Relaxed point defects in BeZnSi2P4 (I-4)

Each is one defect in a periodic cell, named by the atoms that it adds and removes. Nearby atoms may have rearranged, and its site needn't be the most stable one. Unless it was free, the lattice is the bulk crystal's, which may come from another functional.

One P vacancy (Be6P23Si12Zn6, charge -3), relaxed in r2SCAN:
47
Lattice="2.6212 -7.8637 -5.1781 2.6212 7.8637 -5.1781 7.8637 -2.6212 5.1781" pbc="T T T"
Zn 5.323 -2.669 -7.752
P 3.888 -1.315 -6.47
P 3.846 3.904 -6.472
P 6.751 -4.001 -6.447
P 9.145 -1.309 -6.433
P 6.633 1.262 -6.444
Si 5.343 -5.266 -5.23
Be 2.675 -2.654 -5.212
Si 5.256 -0.049 -5.185
Be 7.892 -2.609 -5.145
P 3.914 1.391 -4.081
P 6.612 -6.68 -3.985
P 4.021 -3.909 -3.974
P 9.276 -3.893 -3.993
P 11.782 -1.381 -3.965
P 6.539 3.882 -4.03
P 3.989 6.595 -3.968
P 6.606 -1.276 -3.877
P 9.143 1.321 -3.892
Zn 7.925 -5.251 -2.653
Zn 2.683 0.007 -2.663
Si 5.337 2.505 -2.73
Si 5.286 -7.874 -2.611
Zn 2.65 -5.266 -2.62
Si 5.309 -2.599 -2.647
Si 10.456 -2.597 -2.585
Zn 7.889 5.161 -2.579
P 9.116 -1.268 -1.373
P 9.276 -6.598 -1.269
P 6.521 -3.945 -1.287
P 4.007 -1.346 -1.293
P 1.307 1.306 -1.263
Zn 6.445 1.124 -1.238
P 9.341 3.914 -1.231
Si 2.629 -2.64 -0.101
Si 7.925 -2.633 -0.067
Be 10.422 -0.058 -0.098
Si 7.949 2.534 -0.076
Si 7.848 -7.828 0.014
Be 5.278 -5.263 -0.02
Be 5.223 -0.194 0.042
Be 0.059 0.001 -0.013
P 9.204 -4.025 1.192
P 6.611 -1.347 1.261
P 9.25 1.212 1.262
Si 7.873 -5.264 2.524
Si 7.912 -0.036 2.558

One P vacancy (Be6P23Si12Zn6, charge +1), loosely relaxed in r2SCAN:
47
Lattice="2.6212 -7.8637 -5.1781 2.6212 7.8637 -5.1781 7.8637 -2.6212 5.1781" pbc="T T T"
Zn 5.238 -2.626 -7.807
Si 7.848 0.003 -7.753
P 6.656 -3.953 -6.417
P 3.879 -1.303 -6.418
P 9.103 -1.293 -6.423
P 6.621 1.317 -6.418
P 3.85 3.927 -6.422
Be 2.622 -7.831 -5.175
Si 5.242 -5.245 -5.204
Be 2.633 -2.616 -5.177
Be 7.861 -2.602 -5.165
Si 5.245 0.024 -5.185
Si 5.205 5.219 -5.174
Be 2.637 2.63 -5.141
P 3.956 -3.873 -3.951
P 9.17 -3.879 -3.981
P 11.775 -1.356 -3.953
P 3.943 6.624 -3.95
P 6.53 -6.615 -3.935
P 6.509 -1.36 -3.92
P 4.04 1.406 -3.864
P 9.197 1.421 -3.944
P 6.569 3.888 -3.937
Zn 8.011 -0.115 -2.709
Zn 2.624 -5.238 -2.6
Zn 7.88 -5.243 -2.606
Si 5.246 -2.644 -2.584
Si 10.506 -2.646 -2.63
Zn 2.633 0.034 -2.616
Si 5.399 2.635 -2.498
P 6.501 -3.927 -1.255
P 3.956 -1.361 -1.265
P 1.246 1.331 -1.268
P 9.246 3.944 -1.262
P 9.241 -6.548 -1.24
P 9.273 -1.333 -1.212
Si 7.784 2.628 -0.161
Si 7.857 -7.851 -0.018
Be 5.246 -5.218 -0.005
Si 7.871 -2.639 -0.017
Be 5.004 -0.288 0.231
P 9.181 -3.987 1.235
P 6.603 -1.239 1.217
P 9.104 1.264 1.172
Si 7.882 -5.216 2.597
Zn 5.254 -2.591 2.575
Si 7.865 0.036 2.579

One P vacancy (Be6P23Si12Zn6, charge -1), loosely relaxed in r2SCAN:
47
Lattice="2.6212 -7.8637 -5.1781 2.6212 7.8637 -5.1781 7.8637 -2.6212 5.1781" pbc="T T T"
Zn 5.338 -2.699 -7.712
Si 7.872 -0.015 -7.744
P 3.859 -1.306 -6.465
P 3.849 3.954 -6.454
P 6.807 -4.094 -6.441
P 9.114 -1.31 -6.404
P 6.624 1.299 -6.43
Be 2.639 -7.852 -5.157
Si 5.311 -5.252 -5.224
Be 2.648 -2.625 -5.195
Si 5.212 -0.019 -5.217
Si 5.222 5.227 -5.188
Be 7.893 -2.64 -5.133
Si 10.443 0.018 -5.142
P 3.91 1.39 -4.06
P 4.006 -3.874 -3.971
P 9.258 -3.916 -4.007
P 6.533 3.86 -3.969
P 6.561 -6.632 -3.92
P 11.768 -1.352 -3.936
P 6.562 -1.27 -3.891
P 9.14 1.424 -3.888
P 3.956 6.607 -3.923
Si 5.427 2.338 -2.687
Zn 2.64 -5.226 -2.61
Zn 7.929 -5.219 -2.622
Si 5.293 -2.606 -2.621
Si 10.431 -2.595 -2.617
Zn 2.641 0.04 -2.648
Zn 7.868 5.193 -2.57
Zn 7.389 0.622 -2.359
P 6.517 -3.917 -1.274
P 3.979 -1.342 -1.284
P 9.099 -1.214 -1.335
P 9.235 -6.574 -1.221
P 1.272 1.313 -1.233
P 9.283 3.93 -1.203
Si 7.897 -2.605 -0.052
Si 7.885 2.44 -0.122
Be 5.257 -5.204 -0.024
Be 10.432 -0.002 -0.047
Be 5.046 -0.298 0.23
P 9.187 -3.988 1.203
P 6.613 -1.275 1.255
P 9.228 1.238 1.298
Si 7.87 -5.184 2.577
Si 7.902 0.013 2.605

One P vacancy (Be6P23Si12Zn6, charge -2, atomic moments summing to 0.5 μB), loosely relaxed in r2SCAN:
47
Lattice="2.6212 -7.8637 -5.1781 2.6212 7.8637 -5.1781 7.8637 -2.6212 5.1781" pbc="T T T"
Zn 5.328 -2.656 -7.733
P 3.878 -1.306 -6.466
P 3.854 3.921 -6.468
P 6.75 -4.014 -6.438
P 9.144 -1.311 -6.429
P 6.642 1.269 -6.45
Si 5.317 -5.264 -5.235
Be 2.667 -2.645 -5.21
Si 5.26 -0.051 -5.195
Be 7.896 -2.61 -5.14
Si 10.459 0.03 -5.149
P 3.902 1.373 -4.085
P 6.604 -6.657 -3.985
P 4.01 -3.904 -3.979
P 9.27 -3.903 -3.994
P 11.783 -1.377 -3.959
P 6.535 3.858 -4
P 3.984 6.6 -3.958
P 6.602 -1.274 -3.869
P 9.124 1.321 -3.87
Si 5.307 -2.614 -2.651
Zn 2.662 -0.002 -2.665
Si 5.295 2.474 -2.718
Si 5.29 -7.881 -2.608
Zn 2.649 -5.26 -2.617
Zn 7.925 -5.245 -2.64
Si 10.45 -2.59 -2.595
Zn 7.885 5.176 -2.587
Zn 6.705 1.056 -1.456
P 9.104 -1.251 -1.365
P 9.261 -6.591 -1.252
P 6.513 -3.948 -1.283
P 4.005 -1.357 -1.298
P 1.291 1.3 -1.267
P 9.328 3.913 -1.239
Si 2.623 -2.645 -0.065
Si 7.919 -2.635 -0.076
Be 10.428 -0.04 -0.091
Be 5.276 -5.267 -0.011
Be 5.203 -0.193 0.038
Be 0.045 0.003 -0.01
Si 7.971 2.524 -0.045
P 9.191 -4.022 1.191
P 6.618 -1.314 1.235
P 9.265 1.219 1.289
Si 7.869 -5.26 2.524
Si 7.903 -0.016 2.572

One Be vacancy (Be5P24Si12Zn6, charge -2), relaxed in r2SCAN:
47
Lattice="2.6212 -7.8637 -5.1781 2.6212 7.8637 -5.1781 7.8637 -2.6212 5.1781" pbc="T T T"
Zn 5.268 -2.586 -7.819
Si 7.87 -0.062 -7.795
Zn 5.217 2.58 -7.811
P 6.635 -3.925 -6.437
P 3.852 -1.287 -6.436
P 9.13 -1.303 -6.415
P 6.634 1.275 -6.446
P 3.876 3.927 -6.426
Si 5.234 -5.25 -5.241
Be 2.618 -2.617 -5.173
Be 7.883 -2.621 -5.182
Si 5.238 0.003 -5.201
Be 7.868 2.594 -5.183
Si 10.5 -0.026 -5.142
Si 5.234 5.232 -5.139
P 3.958 -3.879 -3.951
P 11.777 -1.416 -3.982
P 3.963 6.638 -3.996
P 6.526 -6.611 -3.943
P 9.194 -3.872 -3.943
P 6.527 -1.381 -3.948
P 3.938 1.358 -3.937
P 9.191 1.368 -3.947
P 6.56 3.836 -3.943
Zn 7.874 -5.254 -2.6
Si 5.233 -2.625 -2.586
Si 10.485 -2.573 -2.613
Zn 7.854 0.004 -2.597
Si 5.245 2.613 -2.593
Zn 7.895 5.191 -2.552
Zn 2.581 0.015 -2.55
Si 10.438 2.621 -2.549
P 9.242 -6.571 -1.234
P 6.487 -3.924 -1.243
P 3.992 -1.338 -1.23
P 9.215 -1.332 -1.229
P 1.21 1.319 -1.196
P 6.467 1.311 -1.234
P 9.289 3.929 -1.183
Si 7.88 2.64 -0.052
Si 7.846 -2.62 0.024
Be 5.232 -0.006 0.018
Be 10.477 0.004 0.003
P 9.144 1.261 1.224
P 9.138 -4.008 1.257
P 6.565 -1.242 1.266
Si 7.91 -0.001 2.616

One Be vacancy (Be5P24Si12Zn6, charge -1, atomic moments summing to 0.5 μB), loosely relaxed in r2SCAN:
47
Lattice="2.6212 -7.8637 -5.1781 2.6212 7.8637 -5.1781 7.8637 -2.6212 5.1781" pbc="T T T"
Zn 5.241 -2.602 -7.798
P 6.644 -3.922 -6.43
P 3.841 -1.294 -6.429
P 9.129 -1.312 -6.423
P 6.623 1.284 -6.429
P 3.862 3.918 -6.435
Si 5.232 -5.245 -5.24
Be 7.881 -2.614 -5.182
Si 5.228 -0.004 -5.196
Si 10.498 -0.019 -5.16
Be 7.864 2.605 -5.189
P 6.541 -6.607 -3.951
P 3.954 -3.871 -3.954
P 6.53 -1.375 -3.951
P 11.768 -1.397 -3.951
P 9.173 1.361 -3.951
P 3.968 6.595 -3.959
P 9.19 -3.876 -3.949
P 3.938 1.363 -3.935
P 6.56 3.858 -3.931
Si 5.252 -7.887 -2.616
Zn 2.617 -5.274 -2.634
Zn 7.877 -5.252 -2.599
Si 5.245 -2.63 -2.6
Si 10.471 -2.586 -2.608
Zn 2.575 0.029 -2.554
Zn 7.852 -0.001 -2.596
Si 5.244 2.617 -2.598
Si 10.439 2.615 -2.577
Zn 7.917 5.201 -2.551
P 4.005 -1.326 -1.254
P 9.246 -6.571 -1.232
P 6.484 -3.929 -1.244
P 9.218 -1.322 -1.228
P 1.2 1.303 -1.163
P 6.466 1.308 -1.235
P 9.316 3.917 -1.161
Si 7.876 2.631 -0.051
Be 10.472 -5.235 0.012
Si 2.626 -2.631 -0.023
Si 7.85 -2.624 0.007
Be 5.237 -0.011 0.013
Be 10.479 0 0.004
P 9.145 1.248 1.233
P 9.135 -3.997 1.258
P 6.573 -1.249 1.263
Si 7.906 -0.015 2.618

One Zn vacancy (Be6P24Si12Zn5, charge -2), relaxed in r2SCAN:
47
Lattice="2.6212 -7.8637 -5.1781 2.6212 7.8637 -5.1781 7.8637 -2.6212 5.1781" pbc="T T T"
Be 5.216 0.048 -10.302
Zn 5.249 -2.609 -7.769
Si 7.83 0.032 -7.723
P 6.537 1.365 -6.507
P 3.942 3.885 -6.514
P 6.622 -3.95 -6.416
P 3.868 -1.3 -6.403
P 9.111 -1.286 -6.417
Be 7.872 -2.617 -5.175
Si 5.293 0.028 -5.228
Be 2.669 2.648 -5.215
Be 7.826 2.587 -5.205
Si 5.189 5.219 -5.227
Si 5.211 -5.204 -5.141
Be 2.655 -2.658 -5.131
Si 10.513 -0.039 -5.132
P 3.961 1.366 -3.951
P 6.523 3.874 -3.954
P 6.524 -6.621 -3.937
P 9.203 -3.864 -3.928
P 6.526 -1.382 -3.941
P 9.19 1.379 -3.944
P 3.957 6.626 -3.942
P 3.883 -3.969 -3.85
P 11.847 -1.276 -3.839
Zn 7.868 -5.254 -2.591
Si 5.208 -2.66 -2.629
Si 10.536 -2.592 -2.612
Zn 2.628 -0.004 -2.599
Zn 7.87 -0.01 -2.601
Si 5.242 2.624 -2.595
Zn 7.847 5.245 -2.597
Si 10.506 2.592 -2.549
P 6.475 -3.926 -1.251
P 9.242 -6.573 -1.23
P 4.002 -1.34 -1.246
P 9.255 -1.329 -1.245
P 1.254 1.325 -1.239
P 6.491 1.326 -1.242
P 9.241 3.937 -1.238
Si 7.865 -2.632 -0.02
Be 5.234 -0.003 0.005
Si 7.868 2.635 -0.003
P 9.146 -4.004 1.241
P 6.582 -1.25 1.235
P 9.168 1.247 1.227
Si 7.874 0.006 2.597

One Zn vacancy (Be6P24Si12Zn5, charge -1, atomic moments summing to 0.5 μB), loosely relaxed in r2SCAN:
47
Lattice="2.6212 -7.8637 -5.1781 2.6212 7.8637 -5.1781 7.8637 -2.6212 5.1781" pbc="T T T"
Zn 5.246 -2.613 -7.77
P 3.91 3.898 -6.466
P 6.617 -3.942 -6.416
P 3.856 -1.312 -6.409
P 9.091 -1.278 -6.412
P 6.594 1.327 -6.444
Be 7.863 -2.617 -5.18
Si 5.246 0.011 -5.207
Be 2.65 2.627 -5.201
Si 5.21 -5.199 -5.149
Be 2.653 -2.671 -5.135
Be 13.081 -2.567 -5.136
Si 10.525 -0.04 -5.147
P 6.539 -6.608 -3.955
P 9.188 1.367 -3.957
P 3.936 6.619 -3.956
P 9.198 -3.866 -3.938
P 6.532 -1.374 -3.941
P 3.946 1.369 -3.935
P 6.525 3.88 -3.937
P 3.877 -3.989 -3.828
P 11.848 -1.276 -3.825
Si 5.223 -7.837 -2.612
Zn 7.87 -5.247 -2.594
Si 5.204 -2.656 -2.636
Si 10.524 -2.598 -2.62
Zn 2.622 -0.006 -2.588
Zn 7.875 -0.009 -2.6
Si 5.239 2.624 -2.586
P 6.485 -3.915 -1.255
P 9.245 -6.57 -1.236
P 4.008 -1.333 -1.248
P 9.253 -1.332 -1.245
P 1.253 1.327 -1.235
P 6.494 1.322 -1.248
P 9.252 3.932 -1.231
Be 5.222 -5.232 -0.019
Si 2.597 -2.633 -0.039
Si 7.867 -2.627 -0.018
Be 5.244 -0.003 -0.004
Si 7.866 2.629 -0.007
P 9.16 -4.001 1.232
P 6.58 -1.247 1.235
P 9.166 1.25 1.232
Si 7.885 -5.265 2.584
Zn 5.237 -2.611 2.583
Si 7.875 0 2.595

One Si vacancy (Be6P24Si11Zn6, charge -4), loosely relaxed in r2SCAN:
47
Lattice="2.6212 -7.8637 -5.1781 2.6212 7.8637 -5.1781 7.8637 -2.6212 5.1781" pbc="T T T"
Be 5.25 0.003 -10.326
Zn 5.151 -2.542 -7.708
Zn 5.335 2.542 -7.703
P 6.605 -3.904 -6.416
P 9.098 -1.296 -6.422
P 3.882 3.944 -6.413
P 3.876 -1.215 -6.333
P 6.615 1.21 -6.327
Si 5.253 -5.213 -5.182
Be 2.661 -2.595 -5.23
Si 10.481 -0.038 -5.165
Be 7.85 2.567 -5.206
Be 7.8 -2.589 -5.118
Be 2.636 2.616 -5.116
P 6.564 -6.63 -3.986
P 9.159 -3.848 -3.979
P 6.445 -1.354 -4.019
P 4.002 1.379 -4.044
P 3.95 -3.879 -3.924
P 11.765 -1.403 -3.899
P 9.191 1.34 -3.919
P 6.521 3.863 -3.941
P 3.978 6.636 -3.91
Zn 2.706 0.081 -2.664
Si 5.109 2.616 -2.656
Zn 7.864 -5.243 -2.608
Si 5.355 -2.614 -2.646
Zn 7.793 -0.109 -2.642
Zn 7.846 5.243 -2.597
Si 5.234 -7.753 -2.531
Si 10.495 -2.723 -2.525
P 4.029 -1.341 -1.285
P 6.46 1.347 -1.31
P 9.233 -6.587 -1.233
P 6.49 -3.951 -1.203
P 9.247 -1.319 -1.24
P 1.253 1.32 -1.239
P 9.244 3.911 -1.241
Si 2.639 -2.595 -0.008
Si 7.888 -2.631 -0.018
Be 5.258 0.006 -0.049
Si 7.809 2.62 -0.022
P 9.172 -3.996 1.247
P 6.576 -1.252 1.227
P 9.133 1.269 1.222
Si 7.881 -5.257 2.589
Si 7.871 0.001 2.588

One Si vacancy (Be6P24Si11Zn6, charge -3, atomic moments summing to 0.5 μB), loosely relaxed in r2SCAN:
47
Lattice="2.6212 -7.8637 -5.1781 2.6212 7.8637 -5.1781 7.8637 -2.6212 5.1781" pbc="T T T"
Be 5.247 -0.002 -10.331
Zn 5.15 -2.533 -7.715
Zn 5.331 2.533 -7.701
P 6.593 -3.902 -6.436
P 9.106 -1.291 -6.431
P 3.888 3.937 -6.416
P 3.861 -1.223 -6.317
P 6.617 1.194 -6.315
Si 5.25 -5.224 -5.198
Be 7.814 -2.583 -5.168
Si 10.484 -0.034 -5.166
Be 2.643 2.606 -5.158
Be 7.844 2.577 -5.229
P 6.557 -6.623 -3.983
P 9.148 -3.841 -3.98
P 6.511 -1.359 -3.958
P 3.975 1.356 -3.997
P 3.947 -3.892 -3.933
P 11.77 -1.402 -3.904
P 9.195 1.362 -3.934
P 6.528 3.858 -3.943
P 3.968 6.638 -3.911
Zn 7.868 -5.247 -2.614
Si 5.299 -2.615 -2.628
Zn 2.678 0.04 -2.634
Zn 7.824 -0.04 -2.618
Si 5.138 2.618 -2.641
Si 5.231 -7.76 -2.54
Si 10.503 -2.723 -2.541
P 4.018 -1.335 -1.256
P 9.252 -1.328 -1.254
P 6.465 1.354 -1.286
P 9.23 -6.584 -1.235
P 6.494 -3.941 -1.23
P 1.244 1.314 -1.245
P 9.243 3.914 -1.25
Be 10.508 -5.228 -0.052
Si 2.628 -2.604 0.007
Si 7.882 -2.627 -0.023
Be 5.259 0.011 -0.032
Si 7.823 2.633 -0.019
P 9.164 -3.999 1.24
P 6.584 -1.248 1.224
P 9.146 1.268 1.224
Si 7.883 -5.257 2.59
Zn 5.233 -2.618 2.572
Si 7.872 0.006 2.589

One interstitial P atom (Be6P25Si12Zn6, charge +1), loosely relaxed in r2SCAN:
49
Lattice="2.6212 -7.8637 -5.1781 2.6212 7.8637 -5.1781 7.8637 -2.6212 5.1781" pbc="T T T"
Zn 5.325 -2.659 -7.708
Si 7.722 -0.009 -7.64
P 3.919 -1.324 -6.409
P 9.117 -1.269 -6.415
P 3.811 3.908 -6.407
P 6.697 -3.978 -6.337
P 6.544 1.315 -6.322
Be 2.699 -7.794 -5.16
Be 2.645 -2.611 -5.196
Be 7.871 2.622 -5.162
Si 5.152 5.181 -5.151
Si 5.179 -5.154 -5.13
Be 7.931 -2.618 -5.148
Si 5.224 -0.014 -5.117
Be 2.648 2.583 -5.146
P 9.268 -3.875 -3.953
P 11.827 -1.358 -3.951
P 9.26 1.397 -3.992
P 3.905 -3.799 -3.904
P 6.552 -1.395 -3.916
P 3.957 1.354 -3.87
P 6.54 3.879 -3.93
P 3.92 6.614 -3.911
P 6.247 -6.499 -3.744
Zn 8.06 -0.121 -2.734
Zn 7.915 -5.268 -2.636
Zn 2.62 -5.223 -2.569
Si 5.26 -2.619 -2.56
Si 10.575 -2.642 -2.602
Zn 2.559 0.029 -2.595
Si 5.279 2.612 -2.56
P 6.938 1.467 -1.457
P 9.283 -6.561 -1.272
P 6.498 -3.946 -1.257
P 3.822 -1.436 -1.287
P 9.328 -1.368 -1.255
P 9.373 4.083 -1.31
P 1.297 1.38 -1.2
Si 7.96 -2.713 -0.094
Si 7.924 -7.848 -0.029
Si 8.093 2.766 -0.026
Be 4.389 -0.027 0.077
P 6.248 0.628 0.404
P 9.212 -4.02 1.211
P 6.811 -1.313 1.234
P 9.281 1.267 1.227
Zn 5.228 -2.543 2.538
Si 7.902 -5.221 2.579
Si 7.984 0.053 2.6

One interstitial P atom (Be6P25Si12Zn6, charge +3), loosely relaxed in r2SCAN:
49
Lattice="2.6212 -7.8637 -5.1781 2.6212 7.8637 -5.1781 7.8637 -2.6212 5.1781" pbc="T T T"
Zn 5.21 -2.615 -7.737
P 3.796 3.882 -6.47
P 6.615 -3.882 -6.39
P 3.871 -1.277 -6.396
P 6.62 1.323 -6.435
P 9.011 -1.209 -6.33
Si 5.217 -5.164 -5.168
Si 5.271 0.014 -5.188
Si 5.031 5.241 -5.245
Be 2.614 -7.804 -5.139
Be 2.646 -2.575 -5.147
Be 7.847 -2.628 -5.107
Be 2.608 2.602 -5.136
P 6.49 3.901 -4.065
P 6.513 -6.53 -3.944
P 9.221 -3.856 -3.922
P 3.933 -3.827 -3.911
P 11.774 -1.35 -3.937
P 6.556 -1.34 -3.917
P 4.019 1.426 -3.933
P 9.158 1.401 -3.942
P 3.876 6.642 -3.927
Si 5.223 -7.833 -2.626
Zn 2.633 -5.243 -2.604
Zn 7.914 -5.241 -2.596
Si 5.317 -2.647 -2.604
Si 10.516 -2.604 -2.576
Zn 7.893 0.001 -2.585
Zn 2.633 0.129 -2.582
Si 5.24 2.698 -2.532
Zn 7.62 4.945 -2.021
P 6.535 -3.942 -1.251
P 6.571 1.423 -1.295
P 9.228 -6.528 -1.19
P 4.066 -1.402 -1.151
P 9.274 -1.299 -1.243
P 1.245 1.338 -1.19
P 9.342 3.849 -1.153
Si 7.941 -2.663 -0.071
Be 5.277 0.312 -0.073
Si 7.867 -7.823 0.043
Be 5.278 -5.242 -0.045
Si 7.902 2.609 0.08
P 4.579 -1.633 1.101
P 6.675 -1.119 1.067
P 9.204 -3.971 1.286
P 9.144 1.193 1.29
Si 7.863 -5.255 2.552
Si 7.848 0.036 2.704

One interstitial P atom (Be6P25Si12Zn6, charge -1), loosely relaxed in r2SCAN:
49
Lattice="2.6212 -7.8637 -5.1781 2.6212 7.8637 -5.1781 7.8637 -2.6212 5.1781" pbc="T T T"
Zn 5.2 -2.599 -7.787
Zn 5.231 2.52 -7.799
P 6.566 -3.966 -6.46
P 9.111 -1.313 -6.453
P 3.88 -1.264 -6.385
P 6.629 1.273 -6.392
P 3.908 3.902 -6.443
Be 7.684 -2.509 -5.342
Si 5.234 -5.249 -5.176
Be 2.659 -2.628 -5.185
Si 10.504 -0.053 -5.169
Be 2.777 2.506 -5.165
Si 5.25 5.218 -5.189
Si 5.233 -0.004 -5.126
Be 7.831 2.584 -5.095
P 6.544 -6.614 -3.945
P 3.935 -3.906 -3.923
P 11.725 -1.489 -3.948
P 6.509 -1.372 -3.937
P 3.984 1.341 -3.883
P 9.215 1.32 -3.932
P 6.525 3.856 -3.909
P 3.957 6.595 -3.947
P 8.522 -3.339 -3.663
P 10.08 -4.813 -3.555
Si 5.249 -7.866 -2.597
Si 10.372 -2.686 -2.598
Si 5.232 -2.642 -2.563
Zn 7.914 -0.093 -2.58
Zn 2.594 -0.001 -2.56
Si 5.256 2.613 -2.557
Zn 7.689 -5.239 -2.461
P 6.503 1.236 -1.295
P 9.315 3.862 -1.331
P 9.221 -6.562 -1.232
P 3.997 -1.319 -1.23
P 1.211 1.326 -1.219
P 6.388 -3.891 -1.086
P 9.307 -1.307 -1.146
Si 8.144 2.319 -0.226
Si 7.886 -2.598 0.037
Be 5.269 -0.01 0.018
Be 10.478 5.196 0.002
P 9.207 -4.014 1.214
P 9.384 1.065 1.196
P 6.582 -1.236 1.27
Si 7.938 -5.282 2.532
Zn 5.263 -2.641 2.584
Si 7.899 0.05 2.565

One interstitial P atom (Be6P25Si12Zn6, charge -3), loosely relaxed in r2SCAN:
49
Lattice="2.6212 -7.8637 -5.1781 2.6212 7.8637 -5.1781 7.8637 -2.6212 5.1781" pbc="T T T"
Be 5.237 0.012 -10.262
Zn 5.273 2.644 -7.685
Zn 5.289 -2.568 -7.565
Si 7.785 0.032 -7.631
P 6.697 -4.008 -6.422
P 9.125 -1.293 -6.38
P 3.847 4.027 -6.418
P 3.899 -1.204 -6.282
P 6.563 1.294 -6.281
Be 8.021 -2.808 -5.214
Si 5.31 -5.231 -5.103
Be 2.665 -2.589 -5.114
Be 7.833 2.656 -5.139
Si 5.22 0.069 -4.846
P 3.562 1.556 -4.199
P 6.651 -1.653 -4.147
P 9.227 1.417 -3.964
P 6.458 3.926 -3.984
P 3.987 -3.844 -3.866
P 11.786 -1.342 -3.855
P 3.931 6.628 -3.858
P 6.511 -6.638 -3.78
P 9.27 -3.819 -3.802
Zn 7.964 -0.208 -2.931
Si 4.946 2.661 -2.917
Si 5.347 -2.553 -2.582
Zn 2.643 0.12 -2.595
Zn 7.881 -5.202 -2.521
Zn 7.819 5.159 -2.511
Si 10.503 -2.545 -2.426
P 6.012 0.841 -2.407
P 9.117 -1.226 -1.271
P 9.289 -6.552 -1.199
P 6.481 -3.889 -1.169
P 4.073 -1.189 -1.25
P 9.232 3.899 -1.151
P 1.264 1.328 -1.131
P 6.2 1.656 -0.424
Be 10.262 0.196 -0.133
Si 7.898 -7.853 0.026
Si 7.866 -2.58 0.035
Si 2.62 -2.51 -0.025
Be 5.259 -0.097 0.28
Si 7.981 2.639 0.287
P 9.184 -3.955 1.259
P 6.607 -1.332 1.394
P 9.271 1.28 1.399
Si 7.861 -5.178 2.605
Si 7.928 0.002 2.668

One interstitial P atom (Be6P25Si12Zn6, charge +2, atomic moments summing to 0.5 μB), loosely relaxed in r2SCAN:
49
Lattice="2.6212 -7.8637 -5.1781 2.6212 7.8637 -5.1781 7.8637 -2.6212 5.1781" pbc="T T T"
Zn 5.229 -2.601 -7.741
P 6.618 -3.899 -6.397
P 3.874 -1.277 -6.397
P 6.632 1.311 -6.43
P 3.819 3.899 -6.444
P 9.045 -1.237 -6.326
Si 5.211 -5.16 -5.165
Be 2.633 -2.574 -5.151
Si 5.267 0.015 -5.18
Si 5.092 5.24 -5.211
Be 2.628 -7.809 -5.132
Be 7.849 -2.623 -5.117
Si 10.49 0.032 -5.135
Be 2.608 2.609 -5.141
P 6.508 3.858 -3.981
P 6.506 -6.51 -3.934
P 9.209 -3.853 -3.914
P 3.92 -3.82 -3.916
P 6.551 -1.349 -3.921
P 11.789 -1.349 -3.931
P 3.974 1.396 -3.936
P 9.172 1.397 -3.932
P 3.907 6.645 -3.925
Si 5.257 -7.847 -2.612
Zn 2.64 -5.239 -2.586
Zn 7.871 -5.202 -2.574
Si 5.277 -2.614 -2.601
Si 10.521 -2.606 -2.581
Zn 7.891 -0.003 -2.588
Zn 2.6 0.101 -2.59
Si 5.211 2.644 -2.547
Zn 7.635 4.951 -2.109
P 9.279 -1.305 -1.25
P 6.557 1.392 -1.279
P 9.21 -6.511 -1.196
P 6.486 -3.908 -1.225
P 4 -1.327 -1.241
P 1.231 1.352 -1.199
P 9.333 3.868 -1.144
Si 7.945 -2.663 -0.064
Be 5.26 -5.248 -0.012
Be 5.244 0.298 -0.049
Si 7.889 2.619 0.071
P 4.692 -1.686 0.963
P 6.725 -1.148 1.107
P 9.187 -3.981 1.274
P 9.155 1.223 1.287
Si 7.866 -5.249 2.575
Si 7.856 0.072 2.699

One interstitial P atom (Be6P25Si12Zn6, charge -2, atomic moments summing to 0.3 μB), loosely relaxed in r2SCAN:
49
Lattice="2.6212 -7.8637 -5.1781 2.6212 7.8637 -5.1781 7.8637 -2.6212 5.1781" pbc="T T T"
Be 5.233 0.014 -10.281
Si 7.775 0.019 -7.661
Zn 5.318 -2.618 -7.611
P 6.717 -4.017 -6.412
P 3.867 -1.258 -6.375
P 9.104 -1.288 -6.392
P 3.843 4.004 -6.428
P 6.558 1.307 -6.329
Be 7.956 -2.724 -5.199
Be 7.838 2.659 -5.158
Si 5.305 -5.234 -5.111
Be 2.651 -2.601 -5.13
Si 5.188 0.023 -5.062
P 6.571 -1.534 -4.102
P 3.68 1.463 -4.136
P 9.225 1.422 -3.984
P 6.48 3.921 -3.997
P 3.981 -3.839 -3.889
P 11.777 -1.331 -3.89
P 3.922 6.619 -3.884
P 6.493 -6.632 -3.776
P 9.246 -3.768 -3.804
Zn 7.974 -0.15 -2.889
Si 5.059 2.627 -2.871
Zn 2.635 -5.204 -2.553
Si 5.297 -2.551 -2.568
Zn 2.632 0.081 -2.574
Zn 7.878 -5.194 -2.531
Si 10.485 -2.519 -2.466
Zn 7.811 5.168 -2.517
P 6.114 0.896 -2.13
P 9.135 -1.227 -1.252
P 9.286 -6.55 -1.227
P 6.477 -3.884 -1.194
P 4.042 -1.212 -1.212
P 9.224 3.906 -1.163
P 1.264 1.332 -1.143
P 6.163 1.731 -0.215
Be 10.346 0.112 -0.103
Si 7.891 -7.843 -0.007
Si 7.861 -2.591 0.034
Si 2.605 -2.541 -0.031
Be 5.234 -0.111 0.311
Si 8.021 2.686 0.324
P 9.181 -3.966 1.259
P 6.609 -1.337 1.389
P 9.303 1.236 1.373
Si 7.847 -5.189 2.605
Si 7.932 -0.001 2.651
